Relaxed structures: NaO

In NaO, every O atom was replaced by S or Se. Each began in the structure of NaO, and the atoms and the lattice relaxed within its symmetry.

NaO (Cmce), relaxed in LDA (CP2K):
{"group": "Cmce", "cell": {"a": 5.889, "b": 6.046, "c": 5.392}, "sites": [["Na", "8e", 0.25, 0.1541, 0.75], ["O", "8f", 0, 0.0962, 0.4106]]}

NaS (Cmce), unstable to distortion according to a learned potential, relaxed in MS0 (VASP) (doubtful: it relaxed to a cell whose proportions differ from the given one's by over 8%):
{"group": "Cmce", "cell": {"a": 7.592, "b": 7.531, "c": 6.353}, "sites": [["Na", "8e", 0.25, 0.1499, 0.75], ["S", "8f", 0, 0.0962, 0.3772]]}

NaS (Cmce), unstable to distortion according to a learned potential, relaxed in LDA (CP2K):
{"group": "Cmce", "cell": {"a": 7.606, "b": 7.759, "c": 5.51}, "sites": [["Na", "8e", 0.25, 0.1449, 0.75], ["S", "8f", 0, 0.0967, 0.3595]]}

NaSe (Cmce), relaxed in LDA (CP2K):
{"group": "Cmce", "cell": {"a": 8.067, "b": 8.526, "c": 5.159}, "sites": [["Na", "8e", 0.25, 0.1335, 0.75], ["Se", "8f", 0, 0.1096, 0.3368]]}
